Relaxed structures from a DFT study of self-trapped holes (a peroxide at charge +2) in amorphous InGaZnO4

They can include metastable forms and reference structures, such as a clean host or a free molecule. Learned potentials proposed many of the starting structures, and made any amorphous part.

A periodic cell (24 Ga, 24 In, 96 O and 24 Zn atoms, charge +2), relaxed in r2SCAN:
168
Lattice="12.9318 0 0 0 12.9318 0 0 0 12.9318" pbc="T T T"
In 7.825 3.518 0.042
O 11.129 1.629 0.078
O 10.451 7.854 0.112
O 4.571 8.611 0.153
Zn 11.061 6.072 0.325
In 6.365 7.17 0.331
Zn 2.7 8.984 0.255
O 7.96 1.398 0.42
O 0.077 6.251 0.506
O 1.617 11.933 0.491
O 2.599 1.582 0.629
O 7.775 5.572 0.648
Ga 3.321 5.465 0.657
O 5.071 0.967 0.847
Ga 1.401 2.939 0.834
O 1.054 9.153 1.085
In 5.556 10.196 1.124
Ga 0.244 10.85 1.083
O 4.933 5.88 1.328
In 11.035 3.327 1.39
O 2.268 4.311 1.697
Ga 0.5 7.536 1.734
Ga 8.583 11.478 1.693
Zn 2.811 12.79 1.699
O 12.928 2.674 1.941
O 8.976 3.346 1.911
O 6.778 8.645 1.893
Zn 10.372 8.587 1.875
O 6.79 11.731 2.038
O 10.802 5.334 2.163
O 4.06 11.261 2.331
O 9.631 12.837 2.443
In 8.699 5.444 2.507
O 1.982 6.693 2.45
O 9.474 10.144 2.587
In 8.492 1.544 2.827
O 12.608 11.022 2.82
In 5.35 0.127 2.948
O 12.127 8.078 2.931
Zn 5.395 5.402 3.05
O 9.323 7.406 3.17
O 3.213 0.76 3.345
O 6.52 1.801 3.272
Ga 1.479 4.983 3.262
Zn 10.867 11.603 3.416
In 7.887 8.89 3.608
Ga 12.922 2.347 3.788
O 7.138 5.049 3.84
O 2.354 9.066 3.83
Zn 3.305 2.603 3.939
O 11.13 2.701 3.869
Ga 2.91 7.359 3.916
Zn 0.35 9.566 3.894
Ga 3.627 10.418 3.936
In 11.102 6.495 4.026
O 1.527 3.307 4.137
O 4.621 3.906 4.146
O 4.671 6.912 4.169
O 12.829 5.359 4.262
O 5.221 9.652 4.422
O 0.371 0.69 4.481
O 2.363 5.797 4.849
Ga 2.113 0.23 4.859
In 6.5 3.162 4.854
O 9.485 5.188 4.943
O 8.582 2.29 5.047
O 5.485 12.504 5.013
O 2.633 11.44 5.094
Ga 10.078 3.396 5.172
O 7.184 7.607 5.322
O 8.128 10.133 5.274
O 10.735 11.861 5.332
Ga 5.361 8.141 5.51
Zn 4.268 5.365 5.555
Ga 7.681 5.81 5.597
Zn 6.345 10.936 5.631
O 3.092 1.497 5.826
O 0.282 9.424 5.799
Ga 0.86 5.237 5.867
Zn 12.206 12.902 5.984
O 11.329 7.033 6.084
O 6.192 4.863 6.304
Ga 9.36 11.14 6.274
Zn 1.55 10.692 6.566
In 4.85 0.621 6.663
Zn 8.194 1.338 6.742
O 6.315 2.151 6.742
O 0.554 3.657 6.714
O 4.155 7.423 6.747
Ga 12.766 7.979 6.757
O 10.537 3.66 6.917
O 8.047 12.319 6.939
O 5.961 9.489 6.983
O 0.964 12.557 6.965
O 3.408 4.502 7.106
O 0.928 6.475 7.242
In 7.947 8.584 7.239
In 2.301 2.684 7.331
In 10.35 5.68 7.328
O 8.428 6.344 7.319
O 11.466 1.235 7.362
O 9.674 9.803 7.532
In 5.269 3.783 7.983
Zn 2.9 6.208 7.985
In 4.197 9.051 8.118
O 2.405 10.074 8.141
In 12.154 3.143 8.248
O 4.09 1.94 8.328
O 11.439 0.188 8.426
O 5.154 12.398 8.376
O 12.423 8.295 8.528
O 8.486 1.321 8.802
Zn 11.038 9.663 8.924
In 7.18 12.416 8.904
O 1.141 2.259 9.046
In 0.755 12.724 8.995
O 11.359 5.049 9.103
O 7.269 7.917 9.087
Zn 7.635 6.026 9.317
Zn 12.79 6.443 9.277
O 2.891 7.593 9.291
Ga 10.133 0.982 9.544
O 6.621 4.304 9.505
O 12.73 10.866 9.633
Ga 4.381 0.682 9.717
O 3.944 4.482 9.669
In 1.241 9.213 9.692
O 5.019 9.388 10.046
O 7.668 10.785 9.992
Zn 7.342 2.496 10.111
O 11.155 2.495 10.058
O 2.876 12.385 10.138
Ga 6.835 9.179 10.345
O 1.033 5.304 10.379
O 6.246 0.792 10.466
In 2.254 3.565 10.535
O 9.205 6.059 10.475
Ga 10.143 4.475 10.722
O 10.226 9.344 10.666
O 10.133 12.666 10.886
O 0.123 0.427 11.007
Ga 5.22 4.613 10.998
O 0.121 7.858 11.014
Zn 3.968 10.863 10.978
O 3.568 1.748 11.102
O 8.787 3.241 11.136
In 3.983 7.748 11.068
Zn 9.156 10.831 11.238
Zn 11.897 11.743 11.211
O 2.576 9.543 11.309
O 5.525 6.37 11.399
Zn 9.18 7.726 11.45
Ga 12.166 2.053 11.578
Ga 0.938 6.417 11.826
In 2.035 0.373 11.875
O 7.461 8.518 11.942
Zn 11.711 8.919 11.933
O 0.793 2.931 12.014
O 5.94 3.238 12.059
O 3.525 4.068 12.344
O 11.034 4.4 12.342
O 5.297 11.35 12.292
O 2.623 6.799 12.493
In 6.546 0.042 12.566
Zn 9.601 0.551 12.694
Ga 4.338 2.34 12.759
O 11.843 10.679 12.781
O 8.506 11.731 12.81

A periodic cell (24 Ga, 24 In, 96 O and 24 Zn atoms, charge +2), relaxed in HSE06:
168
Lattice="12.9318 0 0 0 12.9318 0 0 0 12.9318" pbc="T T T"
In 7.79 3.499 0.04
O 7.923 1.411 0.146
O 10.436 7.894 0.124
O 4.597 8.616 0.143
In 6.348 7.157 0.336
Zn 2.72 8.98 0.258
Zn 11.063 6.126 0.372
O 0.066 6.325 0.521
O 1.675 11.965 0.494
O 2.58 1.62 0.621
Ga 3.305 5.459 0.649
O 7.734 5.53 0.688
Ga 1.342 2.932 0.833
O 5.03 0.958 0.862
O 1.104 9.184 1.141
In 5.578 10.188 1.128
Ga 0.306 10.885 1.097
In 11.004 3.349 1.224
O 4.905 5.883 1.338
O 2.179 4.343 1.65
Zn 2.997 12.818 1.617
Ga 8.588 11.528 1.714
Ga 0.512 7.576 1.765
O 12.836 2.682 1.919
O 8.999 3.27 1.88
O 6.774 8.627 1.903
Zn 10.364 8.606 1.897
O 6.794 11.717 2.043
O 10.787 5.302 2.163
O 4.102 11.239 2.333
In 8.709 5.397 2.51
O 1.958 6.694 2.485
O 9.646 12.856 2.486
O 9.457 10.161 2.597
O 12.623 11.02 2.822
O 12.117 8.078 2.949
In 5.45 0.145 2.979
Zn 5.413 5.398 3.045
In 8.76 1.615 3.128
Ga 1.434 4.979 3.248
O 9.317 7.387 3.166
O 3.292 0.762 3.329
O 6.712 1.743 3.321
Zn 10.877 11.576 3.427
In 7.892 8.878 3.605
Ga 12.869 2.309 3.754
O 7.154 5.023 3.838
Zn 3.273 2.607 3.931
Ga 2.904 7.33 3.943
O 2.371 9.041 3.868
Zn 0.367 9.571 3.905
Ga 3.633 10.405 3.922
O 11.064 2.575 3.978
In 11.087 6.496 4.032
O 1.481 3.276 4.057
O 4.641 3.865 4.113
O 4.661 6.874 4.196
O 12.799 5.345 4.266
O 5.212 9.632 4.433
O 0.39 0.672 4.455
Ga 2.144 0.23 4.781
In 6.5 3.146 4.849
O 2.349 5.747 4.837
O 9.492 5.185 4.931
O 5.492 12.502 5.026
O 2.63 11.441 5.06
O 8.614 2.35 5.182
Ga 10.126 3.442 5.267
O 7.178 7.593 5.321
O 8.121 10.121 5.268
O 10.726 11.852 5.345
Zn 4.27 5.309 5.528
Ga 5.355 8.126 5.514
Ga 7.689 5.799 5.595
Zn 6.332 10.914 5.628
O 3.06 1.489 5.823
O 0.288 9.41 5.809
Ga 0.842 5.225 5.859
Zn 12.223 12.899 5.974
O 11.332 7.02 6.094
O 6.205 4.838 6.292
Ga 9.349 11.124 6.278
Zn 1.572 10.683 6.548
In 4.819 0.623 6.65
O 6.281 2.142 6.727
O 0.555 3.643 6.691
O 4.13 7.449 6.745
Zn 8.15 1.329 6.803
Ga 12.771 7.967 6.759
O 10.575 3.741 6.984
O 5.953 9.473 6.985
O 8.053 12.304 6.967
O 0.958 12.523 6.987
O 3.424 4.495 7.098
O 0.936 6.469 7.219
In 7.927 8.573 7.232
In 2.298 2.692 7.334
O 8.434 6.35 7.308
O 11.527 1.246 7.358
In 10.359 5.743 7.405
O 9.654 9.774 7.526
Zn 2.898 6.235 7.94
In 5.259 3.774 7.98
In 4.193 9.052 8.122
O 2.401 10.062 8.145
O 4.074 1.938 8.312
In 12.179 3.159 8.263
O 5.134 12.404 8.349
O 11.452 0.211 8.387
O 12.42 8.267 8.527
O 8.473 1.298 8.835
Zn 11.023 9.624 8.925
In 7.141 12.404 8.906
In 0.771 12.607 8.992
O 1.153 2.381 9.063
O 11.365 5.069 9.146
O 7.239 7.921 9.07
Zn 7.608 6.033 9.323
Zn 12.793 6.454 9.326
O 2.896 7.59 9.296
Ga 10.143 0.959 9.511
O 6.597 4.302 9.492
O 12.733 10.818 9.641
Ga 4.36 0.69 9.701
O 3.932 4.464 9.665
In 1.254 9.191 9.696
O 11.151 2.468 10.023
O 5.007 9.383 10.041
O 7.631 10.79 10.006
Zn 7.351 2.494 10.141
O 2.868 12.385 10.137
Ga 6.82 9.17 10.341
O 6.202 0.791 10.433
O 1.037 5.336 10.43
O 9.211 6.134 10.425
In 2.237 3.597 10.543
Ga 10.125 4.555 10.716
O 10.228 9.373 10.679
O 10.152 12.639 10.846
O 0.154 0.399 10.95
Ga 5.202 4.61 10.984
O 0.12 7.885 11.023
Zn 3.964 10.857 10.983
O 3.55 1.741 11.103
O 8.765 3.355 11.119
In 3.982 7.747 11.069
Zn 9.129 10.85 11.236
Zn 11.898 11.728 11.205
O 2.58 9.528 11.31
O 5.502 6.362 11.407
Ga 12.185 2.006 11.498
Zn 9.178 7.768 11.455
In 2.032 0.391 11.868
Ga 0.94 6.462 11.855
O 7.434 8.498 11.934
O 0.767 2.91 12.003
Zn 11.708 8.947 11.952
O 5.903 3.249 12.061
O 3.505 4.076 12.337
O 11.028 4.488 12.318
O 5.286 11.352 12.309
In 6.506 0.045 12.539
O 2.626 6.821 12.513
Zn 9.58 0.56 12.63
Ga 4.312 2.348 12.749
O 11.917 10.697 12.791
O 8.528 11.733 12.834
O 11.126 1.629 12.92

A periodic cell (24 Ga, 24 In, 96 O and 24 Zn atoms, charge +1, net moment 1 μB), relaxed in r2SCAN:
168
Lattice="12.9318 0 0 0 12.9318 0 0 0 12.9318" pbc="T T T"
O 10.536 7.84 0.007
O 11.116 1.625 0.085
In 7.755 3.511 0.145
O 4.599 8.629 0.167
Zn 2.739 9.085 0.22
O 0.128 6.273 0.342
Zn 11.103 6.062 0.374
In 6.392 7.165 0.359
O 7.928 1.394 0.496
O 1.648 11.884 0.482
O 2.522 1.577 0.597
Ga 3.299 5.473 0.696
O 7.786 5.573 0.681
O 5.007 0.942 0.832
Ga 1.393 2.993 0.859
O 1.083 9.159 1.032
Ga 0.23 10.834 1.034
In 5.596 10.216 1.14
O 4.944 5.85 1.322
In 11.008 3.259 1.505
Ga 0.542 7.518 1.624
Ga 8.668 11.568 1.574
Zn 2.738 12.825 1.729
O 2.287 4.307 1.796
Zn 10.422 8.622 1.754
O 6.81 8.662 1.887
O 6.843 11.812 1.924
O 0.01 2.635 1.979
O 8.937 3.356 1.99
O 10.849 5.331 2.218
O 4.076 11.302 2.312
O 1.97 6.693 2.449
O 9.532 10.183 2.427
In 8.728 5.458 2.533
O 9.63 12.872 2.485
In 8.404 1.516 2.806
O 12.173 8.096 2.815
O 12.602 11.06 2.761
In 5.316 0.143 2.917
Zn 5.344 5.413 3.086
O 9.377 7.437 3.088
O 6.431 1.859 3.226
O 3.129 0.79 3.363
Ga 1.492 4.999 3.359
Zn 10.896 11.689 3.432
In 8.004 8.963 3.545
Ga 12.916 2.351 3.831
O 11.119 2.726 3.848
O 7.131 5.06 3.844
O 2.389 9.12 3.79
Zn 0.385 9.597 3.809
Ga 2.92 7.404 3.887
Ga 3.662 10.478 3.941
Zn 3.29 2.631 3.96
In 11.158 6.561 3.975
O 4.692 7.01 4.046
O 1.505 3.317 4.216
O 4.555 3.98 4.232
O 12.856 5.423 4.353
O 5.287 9.755 4.378
O 0.285 0.722 4.61
In 6.436 3.187 4.837
Ga 2.038 0.253 4.917
O 2.388 5.869 4.889
O 8.52 2.262 5.009
O 9.503 5.179 4.966
O 5.465 12.529 4.968
O 8.229 10.255 5.123
O 2.652 11.483 5.094
Ga 10.031 3.347 5.157
O 7.26 7.622 5.265
O 10.698 12.012 5.322
Ga 5.443 8.209 5.375
Ga 7.663 5.799 5.584
Zn 6.468 11.016 5.624
Zn 4.245 5.549 5.726
O 0.25 9.564 5.709
O 3.069 1.517 5.842
Ga 0.89 5.376 5.978
O 11.244 7.203 5.988
Zn 12.151 12.864 6.205
O 6.181 4.863 6.324
Ga 9.403 11.181 6.343
In 4.805 0.594 6.642
O 4.344 7.403 6.613
Zn 1.591 10.701 6.567
Zn 8.074 1.262 6.658
O 6.263 2.143 6.704
Ga 12.672 8.15 6.695
O 0.568 3.771 6.807
O 7.848 12.231 6.826
O 10.499 3.532 6.908
O 6.038 9.51 6.957
O 1.005 12.573 6.966
In 10.389 5.659 7.13
O 3.389 4.554 7.228
O 0.852 6.699 7.234
In 7.879 8.458 7.248
In 2.303 2.737 7.322
O 8.426 6.258 7.307
O 9.661 9.529 7.289
In 5.296 3.748 7.982
O 10.388 11.679 8.044
O 11.742 1.011 8.084
In 4.267 8.9 8.066
O 2.518 10.005 8.055
O 4.098 1.949 8.333
In 12.111 3.215 8.307
O 12.425 8.638 8.446
O 5.131 12.403 8.36
Zn 2.83 5.83 8.644
O 8.534 1.169 8.667
O 11.54 5.274 8.777
Zn 10.99 9.934 8.797
In 7.142 12.328 8.86
In 0.683 0.08 8.963
Ga 10.222 0.397 8.972
O 1.216 2.287 9.072
Zn 12.807 6.649 9.118
O 7.322 7.807 9.132
Zn 7.751 5.911 9.274
O 3.041 7.572 9.299
O 6.68 4.199 9.521
In 1.285 9.389 9.63
Ga 4.412 0.698 9.721
O 3.994 4.459 9.739
O 12.912 11.116 9.682
O 7.755 10.716 9.913
Zn 7.48 2.359 10.02
O 5.108 9.367 10.006
O 11.233 2.913 10.195
O 1.281 5.381 10.155
O 2.995 12.375 10.172
Ga 6.914 9.129 10.347
O 6.282 0.765 10.45
O 9.268 5.873 10.503
O 10.254 9.348 10.547
In 2.266 3.503 10.615
O 10.234 12.744 10.725
O 0.2 7.862 10.837
Ga 10.078 4.262 10.903
Zn 4.077 10.857 10.902
Ga 5.329 4.603 11.005
O 0.161 0.603 11.059
O 3.58 1.761 11.114
In 4.06 7.783 11.099
Zn 9.251 10.87 11.174
Zn 11.967 11.884 11.24
O 8.729 3.019 11.29
O 2.638 9.57 11.264
O 5.576 6.358 11.42
Zn 9.24 7.639 11.38
Ga 12.154 2.189 11.625
Ga 1.038 6.438 11.672
Zn 11.748 8.909 11.768
In 2.082 0.296 11.863
O 7.546 8.456 11.935
O 0.721 3.184 12.082
O 5.885 3.263 12.16
O 5.377 11.307 12.265
Zn 9.518 0.8 12.382
O 3.434 4.044 12.418
O 2.665 6.804 12.472
In 6.545 0.04 12.59
O 10.857 4.359 12.563
O 11.886 10.651 12.679
O 8.585 11.84 12.687
Ga 4.29 2.352 12.795

A periodic cell (24 Ga, 24 In, 96 O and 24 Zn atoms, charge +1, net moment 1 μB), relaxed in HSE06:
168
Lattice="12.9318 0 0 0 12.9318 0 0 0 12.9318" pbc="T T T"
O 10.546 7.824 0.005
O 11.105 1.649 0.088
In 7.718 3.495 0.172
O 4.615 8.619 0.165
Zn 2.746 9.059 0.196
O 0.145 6.324 0.32
Zn 11.144 6.053 0.381
In 6.377 7.151 0.363
O 7.888 1.388 0.527
O 2.498 1.613 0.549
O 1.678 11.913 0.468
Ga 3.301 5.481 0.681
O 7.756 5.548 0.705
O 4.936 0.897 0.831
Ga 1.363 3.008 0.844
Ga 0.27 10.857 1.027
O 1.113 9.178 1.054
In 5.605 10.19 1.165
O 4.933 5.853 1.331
In 10.992 3.265 1.506
Ga 0.562 7.538 1.627
Ga 8.655 11.567 1.6
Zn 2.882 12.861 1.633
O 2.264 4.326 1.758
Zn 10.436 8.609 1.752
O 6.804 8.64 1.901
O 6.836 11.801 1.943
O 12.921 2.654 1.966
O 8.932 3.347 1.994
O 10.835 5.326 2.22
O 4.1 11.285 2.327
O 9.539 10.174 2.403
In 8.729 5.457 2.531
O 1.973 6.692 2.452
O 9.612 12.874 2.504
O 12.601 11.056 2.742
In 8.407 1.52 2.825
O 12.177 8.083 2.809
In 5.342 0.109 2.964
Zn 5.356 5.417 3.09
O 9.382 7.427 3.091
O 3.173 0.8 3.332
O 6.441 1.828 3.255
Ga 1.495 5 3.346
Zn 10.886 11.664 3.415
In 8.016 8.948 3.531
Ga 12.916 2.354 3.81
O 7.148 5.057 3.845
O 2.379 9.098 3.797
Zn 0.385 9.606 3.806
O 11.124 2.726 3.858
Ga 2.925 7.391 3.888
Ga 3.63 10.463 3.938
Zn 3.301 2.638 3.954
In 11.165 6.557 3.97
O 4.692 7 4.059
O 1.509 3.313 4.175
O 4.579 3.972 4.226
O 12.864 5.425 4.338
O 5.235 9.74 4.407
O 0.31 0.726 4.573
Ga 2.068 0.266 4.84
In 6.446 3.19 4.838
O 2.391 5.855 4.879
O 8.527 2.268 5.018
O 9.51 5.181 4.969
O 8.163 10.364 4.972
O 5.443 12.528 5.004
O 2.613 11.488 5.06
Ga 10.035 3.353 5.16
O 7.271 7.627 5.271
O 10.703 11.948 5.329
Ga 5.447 8.198 5.382
Ga 7.672 5.798 5.585
Zn 6.422 10.99 5.622
Zn 4.256 5.542 5.725
O 0.251 9.578 5.704
O 3.056 1.508 5.838
Ga 0.887 5.389 5.965
O 11.267 7.195 5.973
Zn 12.176 12.833 6.126
Ga 9.337 11.12 6.242
O 6.203 4.847 6.322
O 4.37 7.385 6.625
Zn 1.588 10.726 6.577
In 4.795 0.613 6.653
Zn 8.061 1.252 6.663
O 6.258 2.142 6.692
Ga 12.682 8.164 6.683
O 0.587 3.787 6.801
O 10.515 3.55 6.902
O 7.895 12.226 6.86
O 6.04 9.486 6.964
O 0.966 12.577 6.981
In 10.393 5.672 7.115
O 3.417 4.53 7.22
O 0.866 6.722 7.203
In 2.308 2.74 7.311
O 8.432 6.243 7.31
In 7.858 8.419 7.271
O 9.534 9.575 7.282
In 5.303 3.736 7.979
O 2.518 9.966 8.037
O 11.692 1.025 8.097
In 4.267 8.88 8.07
O 10.407 11.721 8.134
O 4.096 1.942 8.328
In 12.111 3.255 8.299
O 5.16 12.429 8.348
O 12.423 8.665 8.428
Zn 2.873 5.812 8.646
O 8.497 1.182 8.702
O 11.571 5.304 8.731
Zn 10.819 9.731 8.768
In 0.597 0.149 8.938
In 7.141 12.322 8.871
Ga 10.193 0.501 9.045
O 1.198 2.31 9.045
Zn 12.847 6.67 9.088
O 7.351 7.792 9.16
Zn 7.743 5.885 9.294
O 3.103 7.544 9.296
O 6.647 4.183 9.532
In 1.286 9.45 9.634
Ga 4.426 0.699 9.732
O 3.977 4.431 9.729
O 0.108 11.204 9.737
O 7.754 10.726 9.936
O 5.134 9.35 9.999
Zn 7.434 2.364 10.07
O 11.205 2.924 10.181
O 1.29 5.402 10.154
O 3.107 12.355 10.249
Ga 6.931 9.122 10.358
O 6.266 0.747 10.483
O 9.27 5.852 10.508
In 2.244 3.515 10.61
O 10.224 9.335 10.58
O 0.22 7.901 10.813
O 10.235 12.763 10.757
Ga 10.047 4.246 10.938
Zn 4.13 10.828 10.944
Ga 5.262 4.58 11.041
O 0.155 0.663 11.058
O 3.543 1.789 11.088
In 4.085 7.778 11.092
O 2.667 9.544 11.247
Zn 9.248 10.893 11.191
Zn 11.99 11.906 11.234
O 8.704 3.017 11.333
O 5.558 6.328 11.437
Zn 9.23 7.616 11.408
Ga 12.134 2.231 11.629
Ga 1.054 6.48 11.651
In 2.066 0.294 11.825
Zn 11.748 8.916 11.773
O 7.532 8.426 11.945
O 0.703 3.23 12.071
O 5.87 3.23 12.17
O 5.439 11.265 12.303
Zn 9.511 0.787 12.441
O 3.47 4.073 12.384
O 2.674 6.817 12.466
In 6.525 0.029 12.626
O 10.88 4.351 12.564
O 11.935 10.661 12.666
O 8.59 11.852 12.718
Ga 4.258 2.336 12.773

A periodic cell (24 Ga, 24 In, 96 O and 24 Zn atoms, charge +1, net moment 1 μB), relaxed in HSE06:
168
Lattice="12.9318 0 0 0 12.9318 0 0 0 12.9318" pbc="T T T"
O 10.541 7.832 0.024
O 11.112 1.647 0.075
In 7.717 3.502 0.183
O 4.607 8.626 0.176
Zn 2.744 9.089 0.197
O 0.142 6.328 0.328
Zn 11.143 6.057 0.386
In 6.365 7.153 0.375
O 7.895 1.392 0.537
O 2.507 1.615 0.547
O 1.692 11.913 0.469
Ga 3.296 5.486 0.676
O 7.755 5.555 0.713
O 4.94 0.897 0.833
Ga 1.361 2.999 0.837
O 1.102 9.184 1.041
Ga 0.27 10.87 1.021
In 5.62 10.188 1.166
O 4.927 5.852 1.331
In 10.993 3.263 1.498
Ga 0.567 7.545 1.627
Ga 8.68 11.579 1.589
Zn 2.898 12.865 1.632
O 2.263 4.322 1.739
Zn 10.437 8.612 1.774
O 6.807 8.64 1.923
O 6.855 11.804 1.937
O 12.922 2.648 1.961
O 8.937 3.352 1.999
O 10.834 5.327 2.219
O 4.118 11.285 2.333
O 1.981 6.69 2.438
O 9.536 10.179 2.419
In 8.732 5.465 2.537
O 9.624 12.875 2.523
O 12.604 11.057 2.739
In 8.409 1.52 2.819
O 12.185 8.083 2.816
In 5.354 0.1 2.973
Zn 5.355 5.416 3.086
O 9.389 7.433 3.108
O 3.184 0.782 3.343
O 6.441 1.825 3.25
Ga 1.506 4.992 3.329
Zn 10.897 11.669 3.437
In 8.026 8.962 3.551
Ga 12.922 2.355 3.806
O 7.145 5.056 3.841
O 2.378 9.095 3.773
Zn 0.38 9.608 3.81
O 11.129 2.722 3.851
Ga 2.923 7.388 3.878
Ga 3.625 10.457 3.931
Zn 3.311 2.621 3.952
In 11.178 6.547 3.966
O 4.689 6.998 4.056
O 1.524 3.304 4.161
O 4.576 3.969 4.212
O 12.873 5.4 4.316
O 5.23 9.735 4.416
O 0.314 0.73 4.576
In 6.441 3.192 4.827
Ga 2.069 0.26 4.862
O 2.392 5.85 4.864
O 8.524 2.282 5.011
O 9.508 5.184 4.96
O 8.169 10.348 5.041
O 5.489 12.532 5.024
Ga 10.037 3.358 5.145
O 2.627 11.481 5.068
O 7.261 7.62 5.266
Ga 5.438 8.185 5.384
O 10.756 11.894 5.355
Ga 7.667 5.793 5.581
Zn 6.405 10.959 5.616
Zn 4.25 5.535 5.714
O 0.283 9.544 5.71
O 3.075 1.501 5.841
Ga 0.891 5.363 5.946
O 11.326 7.137 5.972
Zn 12.173 12.879 6.146
O 6.19 4.856 6.315
Ga 9.399 11.077 6.296
O 4.356 7.382 6.627
Zn 1.586 10.73 6.581
In 4.816 0.615 6.668
Zn 8.074 1.339 6.698
O 6.251 2.166 6.685
Ga 12.722 8.126 6.683
O 0.587 3.761 6.78
O 10.507 3.54 6.891
O 7.927 12.279 6.864
O 6.038 9.475 6.97
O 0.99 12.593 6.971
In 10.387 5.658 7.112
O 3.412 4.525 7.209
O 0.912 6.682 7.206
O 9.622 9.428 7.199
In 2.317 2.731 7.311
O 8.427 6.227 7.308
In 7.858 8.409 7.253
In 5.299 3.75 7.981
O 2.506 9.966 8.046
O 11.71 1.046 8.071
In 4.254 8.878 8.074
O 9.816 11.875 8.092
O 4.108 1.942 8.335
In 12.114 3.247 8.286
O 12.425 8.598 8.431
O 5.221 12.444 8.361
Zn 2.856 5.829 8.609
O 8.466 1.306 8.705
O 11.568 5.29 8.726
Zn 10.706 9.445 8.77
In 0.6 0.159 8.928
In 7.209 12.359 8.908
Ga 10.169 0.566 8.987
O 1.208 2.318 9.046
Zn 12.866 6.634 9.089
O 7.404 7.812 9.168
Zn 7.747 5.893 9.302
O 3.086 7.545 9.299
O 6.635 4.21 9.539
In 1.268 9.457 9.643
Ga 4.454 0.699 9.739
O 3.966 4.448 9.719
O 0.072 11.207 9.685
O 5.129 9.329 10
O 7.711 10.736 9.986
Zn 7.417 2.41 10.089
O 11.207 2.918 10.176
O 1.275 5.411 10.164
O 3.131 12.355 10.246
Ga 6.926 9.117 10.373
O 6.285 0.759 10.509
O 9.275 5.849 10.519
In 2.247 3.522 10.603
O 10.204 9.315 10.598
O 10.247 12.79 10.701
O 0.212 7.92 10.834
Ga 10.056 4.242 10.942
Zn 4.146 10.824 10.941
O 0.174 0.655 11.05
O 3.554 1.792 11.086
Ga 5.236 4.59 11.051
In 4.069 7.778 11.097
Zn 9.262 10.932 11.142
O 2.664 9.557 11.245
Zn 11.983 11.912 11.201
O 8.714 3.016 11.354
O 5.548 6.337 11.444
Zn 9.209 7.598 11.448
Ga 12.144 2.221 11.616
Ga 1.044 6.492 11.657
In 2.084 0.292 11.821
Zn 11.742 8.924 11.798
O 7.515 8.416 11.963
O 0.711 3.222 12.062
O 5.877 3.236 12.165
O 5.445 11.264 12.31
Zn 9.51 0.812 12.407
O 3.487 4.083 12.37
O 2.667 6.822 12.467
In 6.536 0.027 12.634
O 10.894 4.357 12.564
O 11.939 10.684 12.65
O 8.627 11.871 12.707
Ga 4.268 2.337 12.771
